Relaxed structures: R-3m Bi(0001) on P4/nmm BiOCl(001)

5 cells of Bi(0001) on 6 of BiOCl(001), with [10-10] along [100]; the film is strained by +3.3% and −0.6% in the plane and −1.5% along its normal. The learned potential PET-MAD placed the film on the substrate, for up to three pairs of terminations. DFT then relaxed up to 6 Å on each side of the interface, with the rest of the substrate held and the rest of the film rigid, and the same atoms of each slab alone.

The interface (Bi66Cl36O36), relaxed in r2SCAN+rVV10:
138
Lattice="-7.7858 0 0 -3.8929 -11.6787 0 0 0 46.08" pbc="T T F"
Cl -9.733 -11.674 6.788
Cl -5.84 -11.674 6.788
Cl -9.733 -7.781 6.788
Cl -5.84 -7.781 6.788
Cl -5.84 -3.888 6.788
Cl -1.947 -3.888 6.788
Bi -7.791 -9.732 8.164
Bi -3.898 -9.732 8.164
Bi -7.791 -5.839 8.164
Bi -3.898 -5.839 8.164
Bi -7.791 -1.946 8.164
Bi -3.898 -1.946 8.164
O -7.787 -11.675 9.418
O -3.894 -11.675 9.418
O -9.734 -9.73 9.416
O -5.841 -9.73 9.416
O -7.787 -7.782 9.418
O -3.894 -7.782 9.418
O -5.841 -5.837 9.416
O -1.948 -5.837 9.416
O -7.787 -3.889 9.418
O -3.894 -3.889 9.418
O -5.841 -1.944 9.416
O -1.948 -1.944 9.416
Bi -9.734 -11.674 10.666
Bi -5.841 -11.674 10.666
Bi -9.734 -7.781 10.666
Bi -5.841 -7.781 10.666
Bi -5.841 -3.888 10.666
Bi -1.948 -3.888 10.666
Cl -7.786 -9.732 12.006
Cl -3.893 -9.732 12.006
Cl -7.786 -5.839 12.006
Cl -3.893 -5.839 12.006
Cl -7.786 -1.946 12.006
Cl -3.893 -1.946 12.006
Cl -9.732 -7.786 14.181
Cl -5.839 -7.786 14.181
Cl -5.839 -3.893 14.181
Cl -1.946 -3.893 14.181
Cl -5.839 0 14.181
Cl -1.946 0 14.181
Bi -7.786 -9.732 15.511
Bi -3.893 -9.732 15.511
Bi -7.786 -5.839 15.511
Bi -3.893 -5.839 15.511
Bi -7.786 -1.946 15.511
Bi -3.893 -1.946 15.511
O -9.732 -9.732 16.769
O -5.839 -9.732 16.769
O -7.786 -7.786 16.769
O -3.893 -7.786 16.769
O -5.839 -5.839 16.769
O -1.946 -5.839 16.769
O -7.786 -3.893 16.769
O -3.893 -3.893 16.769
O -5.839 -1.946 16.769
O -1.946 -1.946 16.769
O -3.893 0 16.769
O 0 0 16.769
Bi -9.732 -7.786 18.027
Bi -5.839 -7.786 18.027
Bi -5.839 -3.893 18.027
Bi -1.946 -3.893 18.027
Bi -5.839 0 18.027
Bi -1.946 0 18.027
Cl -7.786 -9.732 19.358
Cl -3.893 -9.732 19.358
Cl -7.786 -5.839 19.358
Cl -3.893 -5.839 19.358
Cl -7.786 -1.946 19.358
Cl -3.893 -1.946 19.358
Cl -9.732 -7.786 21.533
Cl -5.839 -7.786 21.533
Cl -5.839 -3.893 21.533
Cl -1.946 -3.893 21.533
Cl -5.839 0 21.533
Cl -1.946 0 21.533
Bi -7.787 -9.732 22.863
Bi -3.894 -9.732 22.863
Bi -7.792 -5.839 22.862
Bi -3.89 -5.839 22.861
Bi -7.792 -1.946 22.862
Bi -3.89 -1.946 22.861
O -9.733 -9.737 24.116
O -5.84 -9.729 24.116
O -7.781 -7.785 24.116
O -3.899 -7.786 24.117
O -5.84 -5.838 24.122
O -1.949 -5.843 24.108
O -7.775 -3.893 24.113
O -3.906 -3.893 24.115
O -5.839 -1.948 24.122
O -1.949 -1.943 24.108
O -7.781 0 24.116
O -3.9 0.001 24.117
Bi -5.84 -3.892 25.343
Bi -9.734 -11.676 25.352
Bi -9.734 -7.782 25.37
Bi -5.84 -7.789 25.352
Bi -1.948 -3.893 25.38
Bi -1.948 -0.004 25.371
Cl -7.786 -9.723 26.723
Cl -3.894 -9.742 26.723
Cl -7.835 -5.831 26.71
Cl -3.847 -5.841 26.735
Cl -7.836 -1.956 26.713
Cl -3.847 -1.945 26.736
Bi -5.872 -10.951 29.591
Bi -9.762 -8.515 29.593
Bi -5.892 -6.265 29.638
Bi -1.964 -3.893 29.566
Bi -5.891 -1.524 29.639
Bi -8.491 -10.865 31.182
Bi -4.598 -8.606 31.18
Bi -8.52 -6.208 31.207
Bi -4.585 -3.897 31.161
Bi -0.734 -1.581 31.205
Bi -11.178 -10.892 33.607
Bi -7.284 -8.557 33.607
Bi -3.394 -6.221 33.604
Bi -7.284 -3.885 33.608
Bi -3.394 -1.55 33.604
Bi -6.022 -10.896 35.18
Bi -9.915 -8.561 35.18
Bi -6.022 -6.225 35.18
Bi -2.129 -3.889 35.18
Bi -6.022 -1.553 35.18
Bi -8.67 -10.878 37.702
Bi -4.777 -8.542 37.702
Bi -8.669 -6.207 37.702
Bi -4.777 -3.871 37.702
Bi -0.884 -1.535 37.702
Bi -11.296 -10.882 39.273
Bi -7.403 -8.546 39.273
Bi -3.51 -6.21 39.273
Bi -7.403 -3.875 39.273
Bi -3.51 -1.539 39.273

The strained slab of R-3m Bi(0001) alone (Bi30), relaxed in r2SCAN+rVV10:
30
Lattice="-7.7858 0 0 -3.8929 -11.6787 0 0 0 23.04" pbc="T T F"
Bi -5.899 -10.901 6.677
Bi -9.792 -8.566 6.677
Bi -5.9 -6.229 6.677
Bi -2.005 -3.894 6.677
Bi -5.899 -1.559 6.676
Bi -8.527 -10.903 8.273
Bi -4.634 -8.566 8.273
Bi -8.527 -6.231 8.274
Bi -4.634 -3.894 8.272
Bi -0.741 -1.558 8.273
Bi -11.183 -10.894 10.714
Bi -7.29 -8.559 10.714
Bi -3.397 -6.223 10.714
Bi -7.29 -3.887 10.714
Bi -3.397 -1.552 10.714
Bi -6.026 -10.899 12.289
Bi -9.919 -8.563 12.289
Bi -6.026 -6.227 12.289
Bi -2.133 -3.891 12.289
Bi -6.026 -1.555 12.289
Bi -8.673 -10.88 14.811
Bi -4.78 -8.544 14.811
Bi -8.673 -6.209 14.811
Bi -4.78 -3.873 14.811
Bi -0.887 -1.537 14.811
Bi -11.3 -10.884 16.382
Bi -7.407 -8.548 16.382
Bi -3.514 -6.212 16.382
Bi -7.407 -3.877 16.382
Bi -3.514 -1.541 16.382
